Relaxed surfaces of RbSe30Sc21 (C2/m)

Miller indices refer to the conventional cell with roughly a = 6.7 Å, b = 19.3 Å, c = 21.0 Å, beta = 89.6°. A slab's termination, or an adsorbate's site, needn't be the most stable one. Unless it was free, the lattice is the bulk crystal's, which may come from another functional.

A (001) slab (2 Rb, 42 Sc and 60 Se atoms), relaxed in r2SCAN:
104
Lattice="10.2071 0 0 -4.3615 12.6116 0 0 0 36.9504" pbc="T T F"
Rb 10.199 0.013 8.224
Se -1.436 4.156 10.648
Se 8.002 0.454 10.696
Se 1.448 1.716 10.697
Se 5.093 2.98 10.658
Se 2.181 5.504 10.654
Se 5.838 6.76 10.674
Se -0.735 8.019 10.674
Se 2.925 9.302 10.659
Se 6.582 10.478 10.671
Se -0.021 11.813 10.663
Sc 5.778 0.89 12.021
Sc 2.929 3.439 12.018
Sc 6.615 4.662 12.024
Sc -0.048 5.886 12.022
Sc 3.633 7.189 12
Sc 0.733 9.711 12.003
Sc 9.481 2.095 12.117
Sc -2.885 8.348 12.086
Sc 4.416 10.957 12.078
Sc -2.222 12.192 12.08
Se -2.172 6.286 13.727
Se 5.848 12.599 13.744
Se 3.677 1.308 13.786
Se 7.266 2.576 13.787
Se 0.72 3.843 13.786
Se 4.328 5.06 13.781
Se 1.508 7.61 13.774
Se 5.094 8.879 13.793
Se -1.463 10.142 13.794
Se 2.138 11.362 13.779
Sc 5.103 3.01 15.329
Sc -1.483 4.289 15.305
Sc 2.159 5.521 15.32
Sc 2.916 9.306 15.323
Sc -3.663 10.588 15.311
Sc -0.021 11.821 15.331
Se 5.81 0.913 16.911
Se -0.756 2.183 16.925
Se 2.893 3.434 16.909
Se 6.54 4.703 16.886
Se -0.02 5.964 16.884
Se 3.631 7.217 16.91
Se -2.935 8.488 16.926
Se 0.714 9.738 16.911
Se 4.357 11.007 16.885
Se -2.202 12.27 16.887
Sc -0.027 0.077 18.477
Sc 3.591 1.327 18.477
Sc 7.313 2.612 18.476
Sc 0.662 3.844 18.475
Sc 4.383 5.129 18.474
Sc -2.206 6.379 18.474
Sc 1.411 7.632 18.474
Sc 5.131 8.919 18.475
Sc -1.518 10.148 18.476
Sc 2.202 11.436 18.477
Se 5.081 3.022 20.041
Se -1.477 4.273 20.025
Se 2.165 5.543 20.04
Se 2.899 9.329 20.04
Se -3.66 10.58 20.024
Se -0.018 11.85 20.041
Se 7.994 0.492 20.067
Se 1.434 1.753 20.065
Se 5.815 6.798 20.064
Se -0.744 8.061 20.066
Sc 5.816 0.935 21.63
Sc -0.75 2.167 21.646
Sc 2.872 3.446 21.622
Sc 3.634 7.247 21.619
Sc -2.931 8.479 21.64
Sc 0.696 9.762 21.628
Se 10.146 0.17 23.224
Se 3.646 1.396 23.169
Se 7.254 2.613 23.164
Se 0.709 3.88 23.163
Se 4.298 5.148 23.164
Se -2.235 6.468 23.206
Se 1.475 7.706 23.172
Se 5.076 8.926 23.156
Se -1.481 10.188 23.157
Se 2.105 11.457 23.177
Sc -1.507 4.361 24.833
Sc 8.022 0.57 24.928
Sc 1.36 1.794 24.927
Sc 5.045 3.017 24.933
Sc 2.197 5.566 24.929
Sc 5.835 6.875 24.87
Sc -0.803 8.111 24.872
Sc 2.88 9.356 24.947
Sc 6.498 10.72 24.864
Sc -0.02 11.879 24.951
Se 5.793 0.952 26.297
Se 9.411 2.3 26.302
Se 2.882 3.476 26.292
Se 6.526 4.74 26.254
Se -0.028 6.002 26.254
Se 3.634 7.255 26.287
Se -2.97 8.59 26.279
Se 0.688 9.765 26.291
Se 4.348 11.049 26.277
Se -2.225 12.308 26.276
Rb -2.225 6.443 28.727

A (152) slab (4 Rb, 84 Sc and 120 Se atoms), relaxed in r2SCAN with the first 78 atoms held:
208
Lattice="19.2691 0 0 7.8548 22.0611 0 0 0 28.3982" pbc="T T F"
Se 5.862 12.202 12.011
Se 9.719 12.203 12.017
Se 13.577 12.178 12.017
Se 17.434 12.217 12.004
Se 21.285 12.179 12.018
Se 3.9 0.073 12.336
Se 7.687 0.06 12.374
Se 11.528 0.085 12.369
Se 15.391 0.09 12.385
Se 19.254 0.063 12.382
Rb 1.941 2.998 12.605
Sc 7.811 14.037 12.63
Sc 11.673 14.041 12.644
Sc 15.503 14.029 12.605
Sc 19.334 14.017 12.567
Sc 23.196 14.021 12.581
Se 3.898 5.934 12.829
Se 7.761 5.907 12.826
Se 11.624 5.912 12.842
Se 15.464 5.937 12.837
Se 19.252 5.924 12.875
Se 13.573 15.841 13.207
Se 5.876 15.856 13.2
Se 9.721 15.879 13.193
Se 17.43 15.879 13.194
Se 21.288 15.855 13.194
Sc 5.862 7.532 13.508
Sc 9.692 7.52 13.469
Sc 13.543 7.59 13.529
Sc 17.33 7.635 13.503
Sc 21.208 7.567 13.458
Sc 11.644 17.719 13.787
Sc 19.367 17.693 13.768
Sc 23.236 17.701 13.793
Se 7.73 9.543 13.992
Se 11.628 9.56 14.014
Se 19.34 9.563 14.022
Se 15.422 9.522 14.068
Se 3.926 9.569 14.074
Se 9.809 19.535 14.33
Se 21.305 19.489 14.324
Se 13.603 19.497 14.384
Se 17.501 19.514 14.406
Se 25.159 19.494 14.376
Sc 13.586 11.338 14.611
Sc 5.864 11.365 14.63
Sc 21.264 11.357 14.605
Sc 7.901 21.422 14.895
Sc 11.687 21.468 14.869
Sc 15.539 21.538 14.93
Sc 19.369 21.525 14.89
Sc 23.292 21.49 14.94
Se 7.801 13.178 15.204
Se 11.658 13.217 15.191
Se 15.509 13.178 15.205
Se 19.355 13.201 15.198
Se 23.212 13.203 15.204
Se 17.393 1.073 15.523
Se 1.911 1.06 15.562
Se 5.752 1.085 15.556
Se 9.615 1.09 15.572
Se 13.478 1.062 15.569
Rb 15.435 3.998 15.793
Sc 5.897 15.041 15.831
Sc 9.727 15.028 15.793
Sc 13.558 15.016 15.754
Sc 17.42 15.021 15.768
Sc 21.304 15.036 15.817
Se 5.848 6.911 16.029
Se 9.688 6.936 16.024
Se 17.391 6.934 16.016
Se 21.254 6.906 16.014
Se 13.476 6.923 16.062
Se 7.797 16.84 16.395
Se 11.654 16.879 16.382
Se 15.512 16.854 16.382
Se 19.369 16.856 16.387
Se 23.214 16.878 16.38
Se 21.328 17.935 7.433
Se 13.608 17.965 7.408
Se 17.476 17.517 8.031
Se 25.164 17.516 8.046
Se 9.763 17.504 8.054
Se 13.449 6.71 8.408
Se 17.481 6.739 8.403
Se 5.755 6.861 8.387
Se 15.477 11.302 8.391
Se 23.228 11.35 8.506
Sc 13.687 9.321 8.627
Sc 17.282 9.339 8.642
Sc 11.799 19.241 8.622
Sc 15.45 19.241 8.626
Sc 19.496 19.226 8.614
Sc 23.136 19.241 8.628
Sc 5.725 9.468 8.673
Sc 7.845 19.274 8.726
Se 7.745 11.148 8.786
Se 11.703 11.142 8.785
Se 19.282 11.14 8.796
Se 17.494 21.046 9.028
Se 9.784 21.01 9.101
Se 25.155 21.026 9.074
Se 13.618 21.099 9.209
Se 21.314 21.089 9.204
Se 9.628 5.441 9.253
Se 1.965 5.191 9.471
Sc 5.819 12.949 9.54
Sc 9.744 12.891 9.525
Sc 17.413 12.935 9.541
Sc 21.288 12.918 9.539
Sc 13.586 12.941 9.551
Se 11.631 14.721 9.941
Se 19.341 14.735 9.923
Se 7.811 14.772 9.931
Se 15.506 14.758 9.963
Se 23.198 14.777 9.951
Sc 15.472 7.004 10.225
Sc 3.752 6.729 10.319
Sc 11.545 6.735 10.338
Sc 7.755 6.786 10.316
Rb 9.618 2.23 10.391
Sc 19.388 6.691 10.351
Sc 9.786 16.672 10.441
Sc 17.388 16.706 10.41
Sc 25.118 16.669 10.426
Se 21.209 8.576 10.818
Se 9.68 8.607 10.854
Se 5.785 8.735 11.113
Se 13.549 8.716 11.098
Se 17.355 8.756 11.115
Se 7.814 18.431 11.232
Se 11.684 18.452 11.217
Se 15.571 18.49 11.188
Se 19.372 18.464 11.217
Se 23.267 18.485 11.231
Sc 7.78 10.431 11.475
Sc 11.612 10.425 11.454
Sc 19.367 10.397 11.46
Sc 17.441 20.449 11.568
Sc 25.156 20.545 11.614
Sc 13.669 20.436 11.656
Sc 9.805 20.502 11.686
Sc 21.322 20.528 11.692
Sc 3.909 8.529 16.707
Sc 11.562 8.622 16.742
Sc 15.426 8.555 16.712
Sc 19.344 8.513 16.785
Sc 7.79 8.608 16.83
Sc 13.618 18.633 16.944
Sc 17.451 18.626 16.924
Sc 25.132 18.66 16.938
Se 5.859 10.594 17.181
Se 9.66 10.567 17.21
Se 13.547 10.605 17.181
Se 17.416 10.626 17.166
Se 21.233 10.572 17.167
Se 7.875 20.302 17.283
Se 11.682 20.341 17.3
Se 19.446 20.323 17.285
Se 15.551 20.45 17.544
Se 23.291 20.482 17.58
Sc 17.257 0.305 18.047
Rb 7.758 4.766 18.007
Sc 7.842 12.352 17.988
Sc 15.444 12.385 17.958
Sc 19.382 12.388 17.972
Sc 9.62 0.21 18.082
Sc 5.831 0.261 18.061
Sc 13.624 0.267 18.08
Sc 9.758 22.054 18.173
Se 9.724 14.3 18.436
Se 21.301 14.28 18.447
Se 5.889 14.322 18.475
Se 13.6 14.336 18.458
Se 17.42 14.285 18.467
Sc 11.644 16.116 18.848
Se 15.411 1.805 18.927
Sc 7.818 16.123 18.858
Sc 19.412 16.108 18.858
Sc 23.211 16.14 18.859
Sc 15.487 16.166 18.874
Se 7.748 1.555 19.146
Se 3.916 7.968 19.194
Se 11.613 7.958 19.189
Se 15.447 8.047 19.297
Se 19.345 8.031 19.324
Se 7.737 8.011 19.37
Se 13.527 17.915 19.613
Se 17.486 17.909 19.612
Se 25.218 17.918 19.603
Sc 17.385 9.784 19.672
Sc 19.506 19.589 19.725
Sc 5.734 9.831 19.785
Sc 9.78 9.816 19.772
Sc 13.431 9.816 19.776
Sc 21.363 9.816 19.77
Sc 7.948 19.718 19.756
Sc 11.543 19.736 19.771
Se 21.272 17.707 19.892
Se 11.621 0.135 20.011
Se 3.926 0.286 19.99
Se 19.164 0.257 19.995
Se 9.754 17.755 20.008
Se 15.468 11.553 20.344
Se 7.754 11.541 20.367
Se 19.336 11.542 20.353
Se 11.623 11.093 20.99
Se 23.172 11.122 20.965

A (021) slab (4 Rb, 84 Sc and 120 Se atoms), relaxed in r2SCAN with the first 110 atoms held:
208
Lattice="13.3445 0 0 -3.1772 23.1554 0 0 0 33.4392" pbc="T T F"
Rb 0 0 12.335
Rb 6.672 0 12.335
Sc 5.578 4.517 12.339
Sc 12.251 4.517 12.339
Sc -2.083 18.638 12.33
Sc 4.589 18.638 12.33
Se 1.196 13.404 12.562
Se 7.868 13.404 12.562
Sc 4.511 8.308 12.755
Sc 11.184 8.308 12.755
Se 1.147 3.288 12.945
Se 7.82 3.288 12.945
Se 0.101 17.041 13.01
Se 6.774 17.041 13.01
Sc 3.416 11.992 13.239
Sc 10.088 11.992 13.239
Se 0.032 6.928 13.459
Se 6.704 6.928 13.459
Se -0.915 20.691 13.464
Se 5.758 20.691 13.464
Se -1.037 10.558 13.867
Se 5.635 10.558 13.867
Sc 1.305 19.378 14.066
Sc 7.978 19.378 14.066
Sc 2.284 5.305 14.175
Sc 8.956 5.305 14.175
Se 4.525 14.228 14.303
Se 11.197 14.228 14.303
Sc 1.175 9.124 14.537
Sc 7.847 9.124 14.537
Se 4.497 4.066 14.705
Se 11.169 4.066 14.705
Se 3.51 17.894 14.746
Se 10.182 17.894 14.746
Sc 0.079 12.803 15.008
Sc 6.752 12.803 15.008
Se 3.368 7.691 15.123
Se 10.041 7.691 15.123
Se 2.348 21.471 15.224
Se 9.02 21.471 15.224
Sc -1.042 16.467 15.4
Sc 5.63 16.467 15.4
Se 2.306 11.338 15.627
Se 8.979 11.338 15.627
Sc -2.083 20.21 15.759
Sc 4.589 20.21 15.759
Sc 5.62 6.088 15.885
Sc 12.292 6.088 15.885
Se 1.185 14.995 16.074
Se 7.858 14.995 16.074
Se 1.161 4.878 16.477
Se 7.833 4.878 16.477
Se 0.101 18.652 16.526
Se 6.774 18.652 16.526
Sc 3.416 13.587 16.72
Sc 10.088 13.587 16.72
Se 0.057 8.522 16.913
Se 6.73 8.522 16.913
Se -1.002 22.296 16.963
Se 5.671 22.296 16.963
Se -1.026 12.179 17.365
Se 5.646 12.179 17.365
Sc 1.211 21.086 17.554
Sc 7.884 21.086 17.554
Sc 2.242 6.964 17.68
Sc 8.914 6.964 17.68
Se -2.148 15.836 17.812
Se 4.525 15.836 17.812
Sc 1.201 10.707 18.039
Sc 7.873 10.707 18.039
Se 4.484 5.703 18.216
Se 11.156 5.703 18.216
Se 3.463 19.484 18.316
Se 10.135 19.484 18.316
Sc 0.079 14.371 18.431
Sc 6.752 14.371 18.431
Se 3.322 9.28 18.693
Se 9.994 9.28 18.693
Se 2.335 23.108 18.734
Se 9.007 23.108 18.734
Sc -1.016 18.05 18.902
Sc 5.656 18.05 18.902
Se 2.306 12.946 19.136
Se 8.979 12.946 19.136
Sc -2.125 21.87 19.265
Sc 4.548 21.87 19.265
Sc 5.526 7.796 19.373
Sc 12.198 7.796 19.373
Se 1.196 16.617 19.572
Se 7.868 16.617 19.572
Se 1.074 6.483 19.975
Se 7.746 6.483 19.975
Se 0.127 20.246 19.98
Se 6.799 20.246 19.98
Sc 3.416 15.182 20.2
Sc 10.088 15.182 20.2
Se 0.057 10.133 20.43
Se 6.73 10.133 20.43
Se 2.189 0.731 20.494
Se 8.861 0.731 20.494
Sc 2.32 18.867 20.684
Sc 8.992 18.867 20.684
Se -1.037 13.77 20.877
Se 5.635 13.77 20.877
Rb 3.336 4.019 21.104
Rb 10.008 4.019 21.104
Sc 2.242 8.536 21.109
Sc 8.914 8.536 21.109
Sc 1.253 22.657 21.1
Sc 7.925 22.657 21.1
Se 11.002 8.896 7.653
Se 2.527 17.679 8.011
Se 9.192 17.682 8.019
Se 10.184 4.691 8.149
Se 3.473 4.575 8.152
Se 2.472 8.352 8.294
Sc 0.162 9.49 8.355
Sc 12.181 3.214 9.05
Se 1.173 11.813 8.978
Se 0.928 1.818 9.132
Se 7.66 1.887 9.104
Sc 5.536 3.228 9.067
Se 8.047 11.731 9.059
Sc -2.004 17.037 9.067
Sc 4.668 17.029 9.064
Sc 11.222 6.702 9.333
Sc 4.297 6.662 9.386
Se 0.068 15.402 9.498
Se 6.739 15.381 9.499
Sc 3.283 10.33 9.85
Sc 10.196 10.361 9.78
Se 0.03 5.371 9.926
Se 6.622 5.425 9.941
Se -0.907 19.109 9.944
Se 5.765 19.101 9.941
Sc 8.84 13.912 10.239
Se 5.53 8.952 10.32
Sc 2.171 13.923 10.258
Sc 1.348 17.761 10.304
Sc 8.017 17.759 10.313
Sc 2.136 3.652 10.417
Sc 8.802 3.754 10.41
Se -0.875 8.885 10.615
Se 4.505 12.598 10.71
Se 11.203 12.617 10.744
Se 4.38 2.44 11.202
Se 11.023 2.471 11.19
Se 3.442 16.179 11.245
Se 10.12 16.176 11.243
Sc 6.73 11.138 11.335
Sc 0.079 11.207 11.457
Se 10.049 6.144 11.639
Se 3.34 6.112 11.708
Se 2.345 19.807 11.672
Se 9.017 19.806 11.671
Sc -0.989 14.832 11.92
Sc 5.663 14.819 11.913
Se 8.964 9.733 12.083
Se 2.281 9.745 12.167
Se -2.123 17.429 21.272
Se 4.54 17.441 21.357
Sc 1.148 12.342 21.519
Sc 7.84 12.355 21.526
Se 10.163 21.063 21.731
Se 4.486 7.369 21.768
Se 11.159 7.367 21.767
Se 3.454 21.03 21.8
Sc 0.08 15.967 21.982
Sc 6.774 16.036 22.104
Se 5.658 1.548 22.249
Se 12.3 1.579 22.237
Se 3.383 10.999 22.196
Se 10.061 10.995 22.194
Se 2.301 14.557 22.695
Se 8.998 14.576 22.729
Se 1.034 18.289 22.824
Sc 7.879 0.265 23.029
Sc 1.2 0.367 23.022
Sc -1.189 9.413 23.135
Sc 5.486 9.415 23.126
Se 7.973 18.222 23.119
Sc 4.663 13.262 23.2
Sc 11.333 13.252 23.181
Se 1.066 8.065 23.495
Se 7.738 8.073 23.499
Se 6.881 21.749 23.498
Se 0.129 21.803 23.513
Sc 10.22 16.844 23.59
Sc 3.307 16.814 23.659
Se 0.091 11.773 23.941
Se 6.764 11.793 23.94
Sc 2.282 20.473 24.107
Sc 9.207 20.512 24.053
Se 9.021 2.131 24.335
Se 2.408 2.201 24.307
Sc 4.5 0.805 24.389
Sc 11.145 0.791 24.372
Sc 2.163 10.138 24.372
Sc 8.835 10.145 24.376
Se 5.457 15.444 24.38
Se -1.014 15.361 24.461
Sc -0.003 17.684 25.084
Se -2.313 18.822 25.146
Se 3.32 22.484 25.29
Se 10.031 22.599 25.287
Se 4.311 9.493 25.42
Se 10.977 9.496 25.428
Se 2.502 18.278 25.786

A (20-3) slab (4 Rb, 84 Sc and 120 Se atoms), relaxed in r2SCAN with the first 70 atoms held:
208
Lattice="19.2931 0 0 -9.6466 23.3772 0 0 0 27.8979" pbc="T T F"
Se 0 5.205 11.925
Se 3.908 5.264 11.949
Se 15.385 5.264 11.949
Se 7.713 5.284 11.967
Se 11.581 5.284 11.967
Sc 9.647 7.147 12.337
Sc 5.803 7.154 12.305
Sc 13.49 7.154 12.305
Se 7.716 9.049 12.646
Se 11.577 9.049 12.646
Se 0 9.088 12.631
Se 3.855 9.068 12.629
Se 15.438 9.068 12.629
Sc -1.882 10.963 12.954
Sc 1.882 10.963 12.954
Sc 5.818 10.963 12.954
Sc 9.647 10.963 12.954
Sc 13.475 10.963 12.954
Se 0 12.839 13.276
Se -3.855 12.859 13.278
Se 3.855 12.859 13.278
Se 7.716 12.877 13.261
Se 11.577 12.877 13.261
Sc -5.803 14.772 13.602
Sc 5.803 14.772 13.602
Sc 9.647 14.779 13.57
Se 7.713 16.643 13.94
Se 11.581 16.643 13.94
Se -3.908 16.663 13.958
Se 0 16.721 13.982
Se 3.908 16.663 13.958
Se 9.647 2.908 14.244
Sc -5.764 18.732 14.163
Sc -1.886 18.706 14.222
Sc 1.886 18.706 14.222
Sc 5.764 18.732 14.163
Se 5.797 2.944 14.322
Se 13.496 2.944 14.322
Se 1.925 2.961 14.3
Se 17.369 2.961 14.3
Sc 9.647 18.683 14.291
Rb 0 0 14.456
Sc 0 4.694 14.62
Se -7.722 20.416 14.612
Se -3.849 20.433 14.589
Se 3.849 20.433 14.589
Se 7.722 20.416 14.612
Sc 3.882 4.645 14.748
Sc 15.411 4.645 14.748
Sc 7.761 4.671 14.689
Sc 11.533 4.671 14.689
Se 0 20.469 14.668
Se 9.647 6.656 14.93
Se -1.934 6.735 14.972
Se 1.934 6.735 14.972
Se 5.739 6.715 14.953
Se 13.555 6.715 14.953
Sc 0 8.598 15.341
Sc 3.843 8.605 15.309
Sc 15.45 8.605 15.309
Se 5.791 10.518 15.633
Se 9.647 10.539 15.636
Se 13.502 10.518 15.633
Se -1.93 10.5 15.65
Se 1.93 10.5 15.65
Sc -3.829 12.414 15.958
Sc 0 12.414 15.958
Sc 3.829 12.414 15.958
Sc 7.764 12.414 15.958
Sc 11.529 12.414 15.958
Se 5.83 0.54 7.625
Se 13.463 0.54 7.625
Se 1.913 0.63 7.604
Se 17.38 0.63 7.604
Se -3.876 13.846 7.925
Se 3.876 13.846 7.925
Se 9.647 0.112 8.024
Se 0 13.771 7.987
Se 7.67 17.123 8.319
Se 11.623 17.123 8.319
Sc 0 1.967 8.506
Sc -1.829 15.588 8.476
Sc 1.829 15.588 8.476
Sc -5.392 15.811 8.475
Sc 5.392 15.811 8.475
Sc 3.966 1.832 8.596
Sc 7.834 1.759 8.643
Sc 11.459 1.759 8.643
Sc 15.327 1.832 8.596
Sc 9.647 15.65 8.56
Se 0 17.435 8.631
Se -3.66 17.573 8.589
Se 3.66 17.573 8.589
Se 9.647 3.739 8.915
Se 5.684 3.964 8.942
Se 13.609 3.964 8.942
Se 1.885 4.09 8.892
Se 17.409 4.09 8.892
Rb 9.647 21.495 9.019
Se -1.924 7.776 9.191
Se 1.924 7.776 9.191
Sc 3.92 5.703 9.424
Sc 15.373 5.703 9.424
Sc 0 5.863 9.506
Se 5.734 7.704 9.6
Se 13.559 7.704 9.6
Se 9.647 7.711 9.674
Sc -3.827 9.484 10.109
Sc 0 9.468 10.113
Sc 3.827 9.484 10.109
Sc 7.799 9.495 10.086
Sc 11.494 9.495 10.086
Se 5.764 11.339 10.21
Se 9.647 11.348 10.228
Se 13.529 11.339 10.21
Se -1.915 11.378 10.189
Se 1.915 11.378 10.189
Sc -3.871 13.223 10.543
Sc 3.871 13.223 10.543
Sc 0 13.255 10.61
Se -5.737 15.203 10.955
Se 5.737 15.203 10.955
Se 9.647 15.176 10.966
Se 0 1.469 11.118
Se -1.939 15.146 11.061
Se 1.939 15.146 11.061
Rb 0 21.931 11.075
Se 3.811 1.487 11.218
Se 15.482 1.487 11.218
Sc 7.71 17.217 11.217
Sc 11.584 17.217 11.217
Se 7.682 1.467 11.277
Se 11.612 1.467 11.277
Sc 0 17.208 11.299
Sc -3.817 17.292 11.251
Sc 3.817 17.292 11.251
Sc 9.647 3.189 11.458
Se -5.808 18.948 11.519
Se 5.808 18.948 11.519
Se 9.647 18.924 11.535
Sc 1.911 3.194 11.634
Sc 5.766 3.163 11.619
Sc 13.527 3.163 11.619
Sc 17.382 3.194 11.634
Se -1.9 18.976 11.595
Se 1.9 18.976 11.595
Se -5.814 14.321 16.23
Se -1.937 14.34 16.2
Se 1.937 14.34 16.2
Se 5.814 14.321 16.23
Se 9.647 14.335 16.222
Sc -3.842 16.225 16.632
Sc 3.842 16.225 16.632
Sc 0 16.284 16.616
Se -5.687 18.108 16.922
Se 5.687 18.108 16.922
Se 9.647 18.125 16.922
Se -1.936 18.071 16.964
Se 1.936 18.071 16.964
Rb 9.647 0.992 17.172
Sc -3.865 20.335 17.173
Sc 3.865 20.335 17.173
Se 0 4.476 17.313
Sc 0 20.184 17.273
Se 3.882 4.551 17.419
Se 7.761 4.583 17.417
Se 11.532 4.583 17.417
Se 15.411 4.551 17.419
Sc -7.776 20.265 17.392
Sc 7.776 20.265 17.392
Sc -1.866 6.283 17.534
Sc 1.866 6.283 17.534
Sc 5.792 6.301 17.519
Sc 13.501 6.301 17.519
Sc 9.647 6.381 17.471
Se 9.647 21.91 17.75
Se 0 8.103 17.965
Se 3.915 8.172 18.031
Se 15.378 8.172 18.031
Se -5.762 21.703 17.963
Se 5.762 21.703 17.963
Sc 5.767 10.064 18.146
Sc 9.647 10.06 18.122
Sc 13.526 10.064 18.146
Se -1.885 21.588 18.158
Se 1.885 21.588 18.158
Se 7.715 8.169 18.398
Se 11.578 8.169 18.398
Se 0 12.041 18.622
Se -3.895 11.961 18.711
Se 3.895 11.961 18.711
Sc 9.647 13.736 18.685
Sc 5.825 13.783 18.738
Sc 13.468 13.783 18.738
Se 7.725 11.854 18.759
Se 11.568 11.854 18.759
Sc -1.864 13.854 18.775
Sc 1.864 13.854 18.775
Se 0 15.629 19.257
Se -3.969 15.67 19.342
Se 3.969 15.67 19.342
Sc -6.124 17.289 19.295
Sc 6.124 17.289 19.295
Sc 9.647 17.562 19.373
Se 7.812 15.394 19.697
Se 11.481 15.394 19.697
Se -7.674 19.103 20.057
Se 7.674 19.103 20.057
